Relaxed structures from a DFT study of interstitial H in amorphous In-Ga-Zn oxide (In:Ga:Zn = 5:1:6)

They can include metastable forms and reference structures, such as a clean host or a free molecule. Learned potentials proposed many of the starting structures, and made any amorphous part.

A periodic cell (Ga6HIn30O90Zn36, charge +1), relaxed in HSE06:
163
Lattice="12.7547 0 0 0 12.7547 0 0 0 12.7547" pbc="T T T"
Zn 2.743 8.32 0.015
In 1.311 11.59 0.037
Zn 12.51 8.421 0.078
O 7.26 0.85 0.163
Zn 4.914 10.164 0.15
O 2.034 1.023 0.266
In 8.784 2.391 0.266
Zn 10.311 6.108 0.419
O 0.897 4.33 0.51
O 6.916 3.436 0.59
Zn 9.814 9.5 0.563
In 11.771 3.432 0.746
O 3.281 11.288 1.028
Zn 3.039 4.961 1.32
In 6.418 5.276 1.368
O 9.194 11.22 1.405
O 6.975 7.394 1.46
O 6.286 10.151 1.533
O 4.702 1.166 1.632
O 9.966 7.748 1.591
O 12.675 12.011 1.578
Zn 0.484 5.733 1.841
O 0.355 7.717 1.8
In 10.632 0.248 1.882
O 3.582 8.611 1.88
In 1.159 1.275 2.146
O 11.992 1.961 2.099
In 6.728 1.063 2.156
O 11.44 5.119 2.178
O 8.848 1.751 2.319
O 4.709 4.947 2.518
Ga 3.211 10.391 2.585
In 5.576 8.556 2.668
Zn 7.896 10.516 2.726
O 2.325 2.86 2.76
O 8.001 5.086 2.768
O 2.11 5.738 2.896
In 8.437 7.093 3.034
In 4.363 2.857 3.081
In 11.471 7.859 3.116
H 4.04 0.485 3.25
In 1.915 7.794 3.334
O 1.735 9.928 3.549
O 7.202 12.213 3.457
O 6.323 2.545 3.586
In 12.73 11.249 3.566
In 8.277 3.253 3.749
O 11.244 9.787 3.687
O 1.493 12.712 3.68
O 4.545 10.337 3.88
O 10.685 12.549 3.858
Ga 11.208 4.87 4.026
O 8.201 9.013 3.965
Zn 1.712 4.093 4.107
O 6.145 7.086 4.054
O 4.15 0.625 4.215
O 10.218 6.546 4.244
Zn 8.766 0.116 4.477
O 10.082 3.629 4.634
In 4.446 5.838 4.562
O 0.232 7.589 4.637
Zn 5.618 11.864 4.553
O 3.423 7.646 4.754
O 3.624 3.979 4.915
O 0.088 4.693 4.869
Zn 9.7 9.896 4.964
Ga 2.48 0.343 5.129
O 8.318 1.757 5.456
In 3.442 9.58 5.65
Zn 12.605 9.228 5.657
O 12.658 11.217 5.749
Zn 11.076 12.302 5.781
O 9.201 11.532 5.923
O 1.914 1.801 6.048
In 6.529 7.732 5.975
Zn 0.421 6.236 6.076
Zn 10.048 2.407 6.188
Zn 10.04 7.054 6.158
O 10.733 8.875 6.314
O 5.48 9.429 6.322
O 2.991 11.698 6.262
O 6.139 12.475 6.296
Zn 3.429 2.912 6.529
O 5.078 6.316 6.704
O 1.618 9.27 6.65
O 11.29 1.108 6.849
In 6.683 1.745 6.819
O 8.179 6.846 6.831
O 6.549 3.789 6.917
O 11.475 6.163 7.055
Zn 7.809 11.764 7.209
Zn 0.37 1.806 7.259
Zn 8.165 4.792 7.286
Zn 1.227 11.216 7.31
Zn 4.44 12.452 7.338
O 9.709 3.746 7.545
O 1.704 6.485 7.61
O 4.608 1.61 7.7
Zn 3.561 7.068 7.731
Ga 11.223 4.639 7.956
O 0.033 3.603 8.164
O 3.46 3.903 8.159
Zn 10.884 9.039 8.173
Zn 5.65 9.79 8.213
O 0.628 0.095 8.295
Zn 1.14 8.32 8.302
In 5.475 4.871 8.357
O 7.49 0.702 8.481
Zn 11.399 12.656 8.521
Zn 1.768 4.756 8.582
O 3.953 8.798 8.649
O 7.373 10.542 8.624
Zn 8.015 7.203 8.925
O 4.69 11.424 8.953
O 7.586 5.317 9.143
O 10.789 10.835 9.118
O 1.363 10.26 9.178
Ga 4.025 2.362 9.351
O 9.584 8.21 9.392
O 12.3 8.274 9.377
O 4.259 6.226 9.496
Zn 8.825 1.12 9.845
O 10.716 1.187 9.787
O 10.91 5.024 9.801
In 6.299 12.309 9.942
Zn 1.556 0.207 9.972
O 2.403 1.947 10.08
O 5.151 3.705 10.139
Zn 12.386 3.673 10.141
O 6.797 8.171 10.078
In 8.867 10.101 10.06
In 3.232 10.296 10.053
Zn 4.942 7.896 10.169
Zn 10.993 7.099 10.384
In 12.413 10.178 10.444
O 1.414 4.584 10.495
In 8.985 4.628 10.628
O 5.037 1.179 10.738
O 8.293 12.07 10.732
O 8.188 2.712 10.895
O 2.755 11.96 11.19
O 12.731 12.233 11.197
In 4.12 5.307 11.339
Ga 11.53 0.87 11.376
O 4.12 9.042 11.545
O 12.504 2.456 11.632
In 6.154 2.663 11.643
O 9.018 6.427 11.687
Zn 0.915 5.844 11.836
In 1.907 2.869 11.906
O 5.669 11.614 11.905
O 8.248 9.544 12.048
O 11.185 9.537 11.99
O 11.96 6.66 12.076
In 7.339 7.603 12.054
O 5.867 6.042 12.204
O 1.261 9.537 12.194
O 2.678 6.413 12.521
In 4.087 0.273 12.563
O 3.701 3.723 12.62
O 10.308 0.934 12.714
O 10.017 4.08 12.651
In 7.677 11.554 12.69

A periodic cell (Ga6HIn30O90Zn36, charge +1), relaxed in r2SCAN:
163
Lattice="12.7547 0 0 0 12.7547 0 0 0 12.7547" pbc="T T T"
In 7.636 11.451 0.009
O 7.229 0.753 0.147
Zn 12.437 8.399 0.057
In 1.306 11.458 0.077
In 8.77 2.337 0.223
Zn 10.281 6.084 0.436
Zn 4.757 10.029 0.355
O 2.2 1.299 0.454
O 0.901 4.338 0.502
O 6.902 3.311 0.679
In 11.766 3.442 0.742
Zn 9.818 9.497 0.669
H 2.986 1.622 0.972
O 3.222 11.363 1.08
Zn 3.111 4.914 1.35
In 6.439 5.193 1.424
O 4.648 1.242 1.51
O 6.926 7.341 1.477
O 9.138 11.181 1.535
O 9.958 7.723 1.613
O 3.61 8.549 1.638
O 0.009 12.137 1.618
O 0.365 7.7 1.724
O 6.214 10.071 1.681
In 10.515 0.256 1.929
Zn 0.533 5.723 1.856
In 6.68 1.121 2.109
O 11.889 1.999 2.166
O 11.459 5.145 2.161
In 1.028 1.293 2.299
O 8.857 1.709 2.302
O 4.723 4.859 2.57
O 8.137 5.039 2.692
In 5.391 8.424 2.713
O 2.269 2.862 2.808
O 2.166 5.79 2.876
Zn 7.753 10.488 2.865
Ga 2.959 11.144 2.875
In 8.414 7.081 3.052
In 11.525 7.821 3.113
In 2.048 7.928 3.109
In 4.312 2.711 3.301
O 1.617 9.98 3.36
O 7.163 12.275 3.47
O 6.359 2.571 3.574
O 11.161 9.766 3.595
In 12.641 11.237 3.571
O 1.841 12.59 3.617
In 8.316 3.228 3.748
O 10.784 12.55 3.903
Ga 11.203 4.868 4.01
O 6.293 6.957 4.038
O 4.355 10.727 3.97
Zn 1.72 4.176 4.122
O 8.156 8.975 4.122
O 10.242 6.544 4.266
O 3.761 7.867 4.383
Zn 8.737 0.083 4.508
Zn 5.519 12.221 4.548
O 10.132 3.584 4.63
In 4.507 5.84 4.567
O 0.377 7.632 4.563
O 4.253 1.04 4.665
O 0.082 4.738 4.861
O 3.553 4.054 4.981
Zn 9.725 9.862 4.96
Ga 2.604 0.443 5.21
O 8.341 1.739 5.465
Zn 12.718 9.207 5.649
In 3.536 9.653 5.65
O 12.694 11.211 5.736
In 6.656 7.821 5.885
O 9.221 11.503 5.921
Zn 11.074 12.254 5.854
O 1.786 1.849 6.025
Zn 0.454 6.287 6.025
Zn 10.055 2.392 6.202
Zn 10.081 7.069 6.172
O 10.835 8.885 6.289
O 5.557 9.484 6.279
O 2.969 11.748 6.357
O 6.195 12.467 6.352
Zn 3.4 2.869 6.518
O 1.714 9.249 6.62
O 5.086 6.402 6.657
In 6.677 1.752 6.82
O 8.232 6.862 6.841
O 11.256 1.079 6.895
O 6.548 3.815 6.853
O 11.535 6.204 7.068
Zn 8.165 4.816 7.247
Zn 7.845 11.763 7.231
Zn 0.328 1.804 7.29
Zn 1.252 11.243 7.323
Zn 4.481 12.464 7.358
O 9.709 3.772 7.513
O 1.732 6.502 7.57
O 4.606 1.621 7.718
Zn 3.581 7.113 7.723
Ga 11.229 4.661 7.93
O 3.435 3.91 8.143
O 0.015 3.595 8.162
Zn 10.916 9.031 8.158
Zn 5.684 9.823 8.175
O 0.6 0.099 8.333
In 5.456 4.888 8.298
Zn 1.155 8.325 8.284
O 7.535 0.7 8.496
Zn 1.738 4.761 8.533
O 3.996 8.843 8.597
O 7.402 10.536 8.648
Zn 11.367 12.638 8.55
Zn 8.021 7.199 8.92
O 4.716 11.441 8.979
O 7.565 5.317 9.109
O 1.378 10.268 9.149
O 10.803 10.82 9.126
Ga 4.022 2.365 9.34
O 9.614 8.192 9.367
O 12.323 8.254 9.379
O 4.302 6.277 9.464
O 10.727 1.203 9.819
O 10.886 5.008 9.783
Zn 8.83 1.107 9.878
Zn 1.546 0.208 9.991
In 3.252 10.317 10.05
In 6.364 12.272 9.967
O 2.411 1.936 10.092
Zn 12.323 3.635 10.135
O 5.139 3.706 10.107
Zn 4.997 7.962 10.126
O 6.858 8.177 10.121
In 8.882 10.051 10.12
O 1.341 4.608 10.446
Zn 10.974 7.048 10.353
In 12.425 10.157 10.448
In 8.942 4.616 10.616
O 5.078 1.137 10.738
O 8.328 12.028 10.795
O 8.129 2.696 10.902
In 4.168 5.351 11.311
O 2.726 11.98 11.251
O 0.016 12.226 11.256
Ga 11.545 0.843 11.403
O 4.1 9.029 11.507
O 12.533 2.428 11.648
In 6.059 2.709 11.694
O 9.044 6.427 11.667
In 1.916 2.992 11.834
Zn 0.879 5.865 11.82
O 5.655 11.396 11.924
O 11.167 9.623 12.048
O 11.917 6.646 12.052
In 7.335 7.559 12.108
O 1.223 9.48 12.108
O 8.276 9.489 12.127
O 5.981 5.875 12.184
In 4.245 0.125 12.498
O 2.668 6.35 12.465
O 3.762 3.729 12.588
O 10.001 4.052 12.629
O 10.308 0.883 12.722
Zn 2.7 8.251 12.663

A periodic cell (Ga6HIn30O90Zn36, charge +1), relaxed in HSE06:
163
Lattice="12.7547 0 0 0 12.7547 0 0 0 12.7547" pbc="T T T"
O 7.264 0.795 0.128
Zn 12.453 8.398 0.059
In 1.312 11.435 0.075
In 8.796 2.365 0.224
Zn 10.298 6.097 0.424
Zn 4.777 10.064 0.365
O 2.216 1.32 0.453
O 0.888 4.351 0.496
O 6.937 3.368 0.602
Zn 9.817 9.503 0.654
In 11.782 3.446 0.751
H 2.991 1.666 0.959
O 3.218 11.361 1.089
Zn 3.116 4.963 1.338
In 6.438 5.194 1.421
O 4.675 1.243 1.479
O 6.947 7.33 1.482
O 9.119 11.192 1.515
O 9.968 7.729 1.616
O 0.04 12.125 1.615
O 0.35 7.697 1.741
O 3.586 8.509 1.672
O 6.173 10.023 1.722
In 10.513 0.28 1.927
Zn 0.525 5.726 1.862
In 6.688 1.122 2.084
O 11.917 1.98 2.136
O 11.46 5.129 2.167
In 1.047 1.272 2.284
O 8.858 1.727 2.287
O 4.722 4.878 2.562
O 8.108 5.052 2.717
In 5.38 8.364 2.687
O 2.275 2.825 2.828
Zn 7.724 10.482 2.839
O 2.159 5.788 2.879
Ga 2.945 11.137 2.879
In 8.421 7.087 3.045
In 11.519 7.826 3.12
In 2.03 7.924 3.128
In 4.314 2.72 3.292
O 1.603 9.976 3.352
O 7.146 12.286 3.444
O 6.361 2.595 3.502
O 11.181 9.762 3.613
In 12.64 11.237 3.559
O 1.841 12.589 3.619
In 8.311 3.232 3.733
O 10.774 12.54 3.873
Ga 11.202 4.865 4.011
O 6.262 6.962 4.045
O 4.32 10.754 3.999
Zn 1.721 4.16 4.116
O 8.169 8.97 4.089
O 10.245 6.542 4.259
O 3.728 7.854 4.407
Zn 8.703 0.084 4.509
Zn 5.51 12.239 4.543
O 10.127 3.571 4.599
In 4.48 5.844 4.56
O 0.366 7.634 4.569
O 4.257 1.062 4.658
O 0.081 4.738 4.852
O 3.564 4.056 4.973
Zn 9.718 9.855 4.956
Ga 2.614 0.45 5.201
O 8.314 1.75 5.455
Zn 12.705 9.222 5.635
In 3.525 9.656 5.642
O 12.687 11.223 5.717
Zn 11.067 12.266 5.821
In 6.614 7.776 5.9
O 9.21 11.508 5.904
O 1.8 1.847 6.03
Zn 0.442 6.286 6.028
Zn 10.043 2.392 6.184
Zn 10.071 7.071 6.166
O 10.823 8.885 6.298
O 5.525 9.433 6.304
O 2.972 11.764 6.358
O 6.191 12.47 6.352
Zn 3.412 2.87 6.519
O 1.711 9.272 6.618
O 5.078 6.367 6.662
In 6.683 1.739 6.847
O 8.212 6.865 6.842
O 11.247 1.074 6.885
O 6.547 3.789 6.9
O 11.522 6.198 7.065
Zn 7.834 11.743 7.224
Zn 0.323 1.798 7.273
Zn 8.156 4.812 7.267
Zn 1.255 11.254 7.313
Zn 4.48 12.463 7.369
O 9.714 3.78 7.485
O 1.734 6.507 7.581
O 4.612 1.617 7.734
Zn 3.593 7.09 7.749
Ga 11.227 4.657 7.925
O 0.005 3.592 8.157
O 3.441 3.899 8.157
Zn 10.906 9.044 8.165
Zn 5.664 9.806 8.188
O 0.604 0.103 8.335
In 5.457 4.867 8.319
Zn 1.176 8.342 8.286
O 7.531 0.686 8.502
Zn 1.737 4.758 8.537
O 3.98 8.819 8.645
O 7.395 10.521 8.647
Zn 11.383 12.643 8.557
Zn 8.015 7.198 8.934
O 4.715 11.427 8.99
O 7.572 5.312 9.126
O 10.798 10.821 9.141
O 1.382 10.282 9.167
Ga 4.025 2.362 9.35
O 9.612 8.191 9.38
O 12.33 8.276 9.367
O 4.323 6.25 9.485
O 10.739 1.187 9.835
O 10.877 5.005 9.774
Zn 8.843 1.101 9.87
Zn 1.545 0.21 10.002
In 6.36 12.257 9.961
O 2.431 1.927 10.121
Zn 12.313 3.623 10.13
O 5.154 3.686 10.126
O 6.848 8.168 10.135
In 8.87 10.042 10.109
In 3.246 10.313 10.064
Zn 4.985 7.946 10.166
Zn 11.01 7.048 10.323
O 1.317 4.593 10.441
In 12.421 10.16 10.45
In 8.953 4.627 10.622
O 5.095 1.12 10.737
O 8.323 12.022 10.768
O 8.175 2.702 10.886
In 4.186 5.329 11.326
O 2.733 11.974 11.264
O 0.023 12.222 11.267
Ga 11.554 0.839 11.419
O 4.115 9.063 11.528
O 12.534 2.425 11.655
In 6.129 2.658 11.654
O 9.014 6.405 11.695
In 1.906 3.004 11.835
Zn 0.887 5.862 11.809
O 11.924 6.658 12.034
O 5.689 11.435 11.959
In 7.339 7.567 12.116
O 1.235 9.474 12.11
O 8.272 9.505 12.113
O 11.195 9.642 12.067
O 5.932 5.949 12.223
O 2.673 6.36 12.436
In 4.235 0.133 12.495
O 3.721 3.75 12.596
O 10.034 4.048 12.626
O 10.305 0.877 12.725
Zn 2.728 8.255 12.675
In 7.684 11.497 12.729

A periodic cell (Ga6HIn30O90Zn36, charge +1), relaxed in r2SCAN:
163
Lattice="12.7547 0 0 0 12.7547 0 0 0 12.7547" pbc="T T T"
Zn 12.444 8.431 0.036
In 1.281 11.621 0.032
In 7.523 11.176 0.077
O 7.417 0.572 0.293
O 2.019 1.072 0.289
In 8.795 2.391 0.259
Zn 10.294 6.056 0.435
Zn 4.646 10.089 0.4
O 0.929 4.318 0.464
Zn 9.817 9.452 0.643
O 6.87 3.135 0.792
In 11.8 3.419 0.761
O 3.161 11.368 1.098
O 6.871 7.212 1.388
Zn 3.06 4.644 1.455
In 6.455 5.078 1.477
O 9.114 11.097 1.537
O 9.942 7.69 1.615
O 3.599 8.588 1.586
O 12.701 12.099 1.639
O 0.36 7.748 1.708
O 6.256 10.003 1.685
O 4.729 1.107 1.812
Zn 0.554 5.773 1.759
In 10.582 0.257 1.933
In 6.762 1.129 2.235
In 1.176 1.324 2.188
O 11.995 1.988 2.181
O 11.506 5.141 2.164
O 8.9 1.725 2.332
O 4.74 4.824 2.591
In 5.382 8.333 2.624
O 2.348 2.966 2.7
O 8.19 5.004 2.678
O 2.165 5.808 2.816
Zn 7.768 10.469 2.929
Ga 2.95 11.18 2.889
In 8.42 7.05 3.037
In 11.525 7.821 3.106
In 2.056 7.938 3.079
In 4.358 2.669 3.333
O 1.663 9.988 3.464
O 7.2 12.252 3.545
O 11.185 9.757 3.638
In 12.651 11.248 3.573
O 1.856 12.637 3.597
O 6.41 2.594 3.701
In 8.367 3.231 3.814
O 10.754 12.541 3.916
Ga 11.245 4.871 4.012
O 6.338 6.95 4.001
O 4.353 10.815 3.977
Zn 1.737 4.218 4.087
O 8.178 8.939 4.173
O 10.255 6.536 4.255
O 3.804 7.869 4.311
O 0.393 7.628 4.536
Zn 8.774 0.075 4.569
In 4.55 5.847 4.571
Zn 5.518 12.262 4.586
O 10.168 3.614 4.694
O 4.237 1.116 4.821
O 3.555 4.082 4.936
O 0.114 4.732 4.87
Zn 9.752 9.876 5.003
Ga 2.573 0.423 5.233
O 8.374 1.734 5.531
Zn 12.735 9.213 5.623
In 3.526 9.671 5.592
O 12.715 11.232 5.731
In 6.721 7.92 5.816
Zn 11.095 12.265 5.866
O 1.752 1.85 6.002
Zn 0.465 6.307 6.002
O 9.249 11.503 5.977
Zn 10.087 7.075 6.157
O 5.533 9.511 6.239
Zn 10.067 2.409 6.263
O 10.869 8.875 6.301
Zn 3.44 2.809 6.38
O 2.974 11.755 6.388
O 6.213 12.479 6.382
O 5.106 6.46 6.628
O 1.729 9.249 6.596
O 6.542 3.819 6.846
O 8.23 6.861 6.804
O 11.258 1.085 6.918
In 6.686 1.753 6.861
O 11.543 6.197 7.036
Zn 8.161 4.829 7.221
Zn 0.323 1.809 7.279
Zn 1.248 11.244 7.324
Zn 7.827 11.721 7.284
Zn 4.497 12.463 7.377
O 1.735 6.56 7.54
O 9.697 3.785 7.58
O 4.59 1.624 7.737
Zn 3.585 7.189 7.674
O 3.367 3.98 7.947
Ga 11.239 4.676 7.923
O 0.029 3.614 8.148
Zn 5.732 9.838 8.149
In 5.456 4.964 8.243
Zn 10.896 9.03 8.168
O 0.579 0.109 8.327
Zn 1.148 8.36 8.273
O 7.576 10.209 8.419
Zn 1.704 4.831 8.464
O 7.442 0.655 8.579
O 4.022 8.901 8.572
Zn 11.344 12.631 8.563
Zn 8.013 7.214 8.864
O 4.812 11.458 9.009
Ga 3.824 2.564 9.134
O 7.568 5.311 9.093
O 1.386 10.281 9.133
O 10.778 10.814 9.134
O 4.259 6.308 9.422
O 9.621 8.142 9.374
O 12.332 8.266 9.379
O 10.625 1.164 9.827
O 10.957 5.026 9.782
Zn 8.748 1.058 9.939
Zn 1.557 0.18 9.958
O 4.994 3.739 9.966
In 3.269 10.355 10.038
O 2.449 1.905 10.077
Zn 12.409 3.669 10.114
Zn 4.952 7.99 10.106
O 6.816 8.057 10.139
In 8.848 10.009 10.101
In 6.21 12.432 10.166
O 1.484 4.584 10.42
Zn 10.979 7.08 10.379
In 12.419 10.171 10.443
In 9.014 4.583 10.534
O 8.164 11.92 10.824
O 8.098 2.732 10.958
O 2.77 12.011 11.198
O 12.718 12.244 11.196
O 5.367 1.254 11.301
In 3.963 5.401 11.262
Ga 11.519 0.875 11.381
O 4.097 9.058 11.492
O 12.514 2.455 11.595
In 6.01 3.209 11.668
O 9.056 6.347 11.655
Zn 0.847 5.826 11.752
In 1.922 2.864 11.874
O 11.114 9.559 11.984
O 5.988 5.494 12.105
O 11.924 6.646 12.064
In 7.317 7.395 12.056
O 8.265 9.341 12.096
O 1.176 9.591 12.108
O 5.553 11.486 12.095
H 6.667 0.793 12.447
O 2.569 6.471 12.362
O 3.743 3.736 12.557
O 10.047 4.052 12.641
Zn 2.632 8.344 12.612
In 4.07 0.31 12.719
O 10.329 0.94 12.748

A periodic cell (Ga6HIn30O90Zn36, charge +1), relaxed in HSE06:
163
Lattice="12.7547 0 0 0 12.7547 0 0 0 12.7547" pbc="T T T"
O 10.335 0.943 0.009
Zn 12.452 8.429 0.035
In 1.294 11.623 0.033
In 7.533 11.181 0.065
O 7.428 0.58 0.293
O 2.035 1.084 0.284
In 8.805 2.398 0.257
Zn 10.311 6.058 0.43
Zn 4.649 10.11 0.41
O 0.937 4.326 0.457
Zn 9.807 9.449 0.63
O 6.89 3.148 0.773
In 11.819 3.431 0.755
O 3.163 11.382 1.109
O 6.872 7.194 1.378
Zn 3.057 4.61 1.47
In 6.455 5.066 1.481
O 9.074 11.066 1.528
O 9.941 7.687 1.623
O 3.579 8.569 1.599
O 12.72 12.115 1.641
O 0.345 7.746 1.72
O 6.226 9.966 1.692
O 4.746 1.128 1.796
Zn 0.554 5.779 1.757
In 10.618 0.327 1.95
In 6.77 1.128 2.223
In 1.206 1.318 2.178
O 12.038 2.004 2.166
O 11.513 5.132 2.161
O 8.906 1.738 2.323
O 4.744 4.822 2.59
In 5.366 8.294 2.595
O 2.366 2.955 2.705
O 8.162 5.016 2.707
O 2.166 5.809 2.809
Zn 7.737 10.457 2.912
Ga 2.935 11.177 2.894
In 8.417 7.053 3.028
In 11.52 7.822 3.111
In 2.042 7.938 3.086
In 4.373 2.669 3.336
O 1.638 9.989 3.429
O 7.182 12.253 3.53
In 12.641 11.243 3.554
O 1.862 12.644 3.596
O 6.422 2.601 3.663
O 11.195 9.748 3.652
In 8.368 3.229 3.802
O 10.742 12.533 3.892
Ga 11.248 4.867 4.005
O 6.307 6.957 3.988
O 4.321 10.828 4.001
Zn 1.746 4.22 4.083
O 10.258 6.531 4.245
O 8.172 8.92 4.167
O 3.778 7.862 4.319
O 0.386 7.633 4.535
Zn 8.746 0.07 4.569
In 4.533 5.853 4.564
Zn 5.511 12.271 4.588
O 10.174 3.593 4.654
O 4.239 1.125 4.813
O 3.566 4.086 4.93
O 0.116 4.74 4.857
Zn 9.744 9.863 5.005
Ga 2.581 0.426 5.228
O 8.357 1.737 5.526
Zn 12.726 9.227 5.609
In 3.526 9.669 5.594
O 12.714 11.243 5.705
In 6.703 7.893 5.804
Zn 11.091 12.274 5.839
O 1.763 1.845 6.003
Zn 0.453 6.311 6.005
O 9.243 11.502 5.964
Zn 10.062 2.407 6.244
Zn 10.084 7.075 6.151
O 10.863 8.875 6.311
O 5.516 9.469 6.253
Zn 3.441 2.817 6.382
O 2.98 11.767 6.39
O 6.214 12.483 6.388
O 5.107 6.434 6.623
O 1.729 9.269 6.59
O 8.215 6.867 6.799
O 11.25 1.077 6.912
In 6.697 1.744 6.89
O 6.542 3.797 6.884
O 11.535 6.195 7.038
Zn 8.154 4.829 7.233
Zn 0.319 1.803 7.265
Zn 1.252 11.252 7.315
Zn 7.825 11.708 7.284
Zn 4.499 12.473 7.387
O 9.703 3.795 7.541
O 1.738 6.567 7.549
O 4.596 1.63 7.744
Zn 3.6 7.168 7.689
Ga 11.233 4.674 7.919
O 3.369 3.978 7.957
O 0.015 3.612 8.139
Zn 10.891 9.041 8.179
Zn 5.72 9.837 8.152
O 0.581 0.109 8.33
In 5.46 4.952 8.255
Zn 1.167 8.374 8.278
O 7.567 10.21 8.438
Zn 1.699 4.828 8.466
O 7.438 0.653 8.595
O 4.011 8.893 8.596
Zn 11.354 12.644 8.577
Zn 8.009 7.22 8.871
O 4.814 11.46 9.022
Ga 3.829 2.568 9.137
O 7.577 5.31 9.1
O 1.393 10.293 9.149
O 10.777 10.818 9.153
O 4.279 6.289 9.434
O 9.616 8.149 9.386
O 12.338 8.287 9.375
O 10.937 5.017 9.775
O 10.624 1.151 9.852
Zn 1.557 0.184 9.968
Zn 8.744 1.058 9.954
O 5.005 3.728 9.973
In 3.269 10.363 10.044
O 2.468 1.9 10.087
Zn 12.393 3.657 10.106
Zn 4.935 7.989 10.123
In 8.849 10.016 10.099
O 6.798 8.025 10.158
In 6.205 12.43 10.177
O 1.447 4.558 10.409
Zn 10.999 7.085 10.362
In 9.01 4.593 10.541
In 12.421 10.174 10.451
O 8.152 11.916 10.823
O 8.112 2.747 10.964
O 2.778 12.01 11.208
O 12.724 12.243 11.209
O 5.383 1.253 11.313
In 3.994 5.399 11.277
Ga 11.525 0.872 11.398
O 4.1 9.089 11.499
O 12.517 2.45 11.601
In 6.026 3.203 11.662
Zn 0.862 5.825 11.734
O 9.042 6.327 11.678
In 1.92 2.871 11.861
O 11.126 9.564 11.992
O 5.989 5.48 12.116
O 11.933 6.648 12.052
In 7.328 7.392 12.058
O 8.255 9.345 12.076
O 1.174 9.604 12.118
O 5.57 11.505 12.113
O 2.578 6.497 12.289
H 6.678 0.794 12.451
O 3.726 3.743 12.546
Zn 2.643 8.356 12.611
In 4.076 0.319 12.723
O 10.065 4.038 12.651

A periodic cell (Ga6HIn30O90Zn36, charge -1), relaxed in r2SCAN:
163
Lattice="12.7547 0 0 0 12.7547 0 0 0 12.7547" pbc="T T T"
In 7.603 11.321 0.031
In 1.302 11.597 0.027
Zn 12.44 8.398 0.071
O 7.41 0.593 0.238
O 2.029 1.085 0.281
In 8.753 2.248 0.252
Zn 10.208 6.056 0.448
Zn 4.692 10.125 0.384
O 0.872 4.282 0.471
Zn 9.79 9.42 0.638
In 11.733 3.411 0.77
O 6.812 2.981 0.927
O 3.17 11.36 1.108
In 6.562 4.998 1.448
O 6.979 7.111 1.411
Zn 3.128 4.634 1.518
O 9.936 7.672 1.647
O 3.557 8.543 1.627
O 9.137 11.052 1.556
O 12.735 12.087 1.641
O 0.359 7.702 1.736
O 6.235 9.906 1.654
O 4.672 1.079 1.815
Zn 0.587 5.733 1.759
In 10.622 0.238 1.94
In 6.744 1.05 2.144
In 1.209 1.318 2.188
O 12.025 1.977 2.175
O 11.517 5.124 2.188
O 8.954 1.652 2.374
In 5.389 8.168 2.492
O 4.83 4.812 2.61
O 2.388 2.954 2.728
O 8.205 4.94 2.761
O 2.192 5.768 2.842
Zn 7.73 10.412 2.883
Ga 2.952 11.156 2.899
In 8.428 7.001 3.085
In 11.531 7.782 3.123
In 2.061 7.912 3.112
In 4.399 2.642 3.369
O 1.651 9.971 3.454
O 7.191 12.197 3.515
In 12.665 11.236 3.582
O 1.861 12.629 3.622
O 6.43 2.438 3.744
O 11.218 9.722 3.668
In 8.378 3.138 3.822
O 10.821 12.521 3.915
Ga 11.257 4.829 4.026
O 6.338 6.942 4.013
O 4.329 10.837 4.027
Zn 1.77 4.184 4.134
O 8.19 8.919 4.184
O 10.268 6.499 4.282
O 3.792 7.835 4.356
Zn 8.77 0.059 4.51
In 4.57 5.829 4.616
O 0.396 7.591 4.561
Zn 5.521 12.283 4.564
O 10.196 3.551 4.685
O 4.231 1.109 4.866
O 0.129 4.702 4.887
O 3.589 4.045 4.988
Zn 9.759 9.859 5.005
Ga 2.577 0.401 5.269
O 8.399 1.692 5.552
Zn 12.747 9.192 5.629
In 3.569 9.646 5.638
In 6.723 7.947 5.81
O 12.728 11.213 5.753
O 9.267 11.512 5.922
Zn 11.105 12.258 5.866
O 1.763 1.841 6.03
Zn 0.466 6.269 6.036
Zn 10.087 7.06 6.179
Zn 10.081 2.391 6.279
O 10.877 8.857 6.311
O 5.544 9.502 6.337
O 2.987 11.744 6.438
O 6.226 12.491 6.35
Zn 3.462 2.767 6.48
O 5.117 6.452 6.642
O 1.743 9.22 6.606
O 8.224 6.844 6.783
O 11.274 1.068 6.931
In 6.679 1.753 6.854
O 6.514 3.812 6.884
O 11.533 6.175 7.064
Zn 7.825 11.738 7.226
Zn 0.334 1.81 7.313
Zn 8.124 4.833 7.253
Zn 1.251 11.22 7.343
Zn 4.558 12.402 7.404
O 1.742 6.513 7.546
O 9.669 3.784 7.559
Zn 3.595 7.215 7.697
O 4.629 1.566 7.831
Ga 11.201 4.666 7.966
O 3.421 3.874 8.065
O 0.005 3.612 8.164
Zn 10.916 9.001 8.182
O 7.723 10.16 8.234
O 0.593 0.1 8.338
In 5.399 4.948 8.285
Zn 1.164 8.323 8.292
Zn 5.856 9.677 8.314
Zn 1.776 4.788 8.508
O 7.452 0.665 8.559
O 4.032 8.878 8.638
Zn 11.368 12.588 8.565
Zn 7.969 7.245 8.825
O 4.929 11.402 9.021
O 7.53 5.349 9.118
O 1.373 10.252 9.134
O 10.809 10.782 9.138
Ga 3.974 2.443 9.35
O 4.156 6.288 9.373
O 9.622 8.106 9.363
O 12.342 8.22 9.401
O 10.651 1.14 9.814
O 10.875 4.986 9.823
Zn 8.773 1.043 9.902
O 6.798 8.308 9.941
Zn 1.551 0.223 9.978
In 8.791 9.977 10.027
In 3.287 10.394 9.977
O 2.361 1.982 10.063
Zn 12.38 3.651 10.119
O 5.036 3.824 10.106
In 6.213 12.508 10.205
Zn 4.912 7.918 10.301
O 1.425 4.591 10.441
Zn 10.93 7.066 10.401
In 12.424 10.13 10.47
In 8.902 4.598 10.621
O 8.182 11.91 10.732
O 8.086 2.671 10.947
O 5.01 1.332 10.96
O 2.758 12.028 11.181
O 12.724 12.222 11.198
In 3.882 5.454 11.274
Ga 11.535 0.855 11.373
O 4.02 9.231 11.519
O 12.478 2.454 11.61
O 8.965 6.404 11.674
In 6.014 3.007 11.751
Zn 0.738 5.816 11.75
In 1.904 2.895 11.897
O 5.319 6.799 11.953
In 7.244 7.542 12.01
O 11.101 9.504 11.996
O 11.827 6.625 12.097
O 8.235 9.413 12.08
O 1.138 9.575 12.139
O 5.567 11.576 12.093
H 6.693 4.873 12.219
O 2.408 6.489 12.355
O 3.756 3.794 12.597
Zn 2.674 8.336 12.603
In 4.08 0.308 12.695
O 9.933 4.025 12.705
O 10.367 0.89 12.75
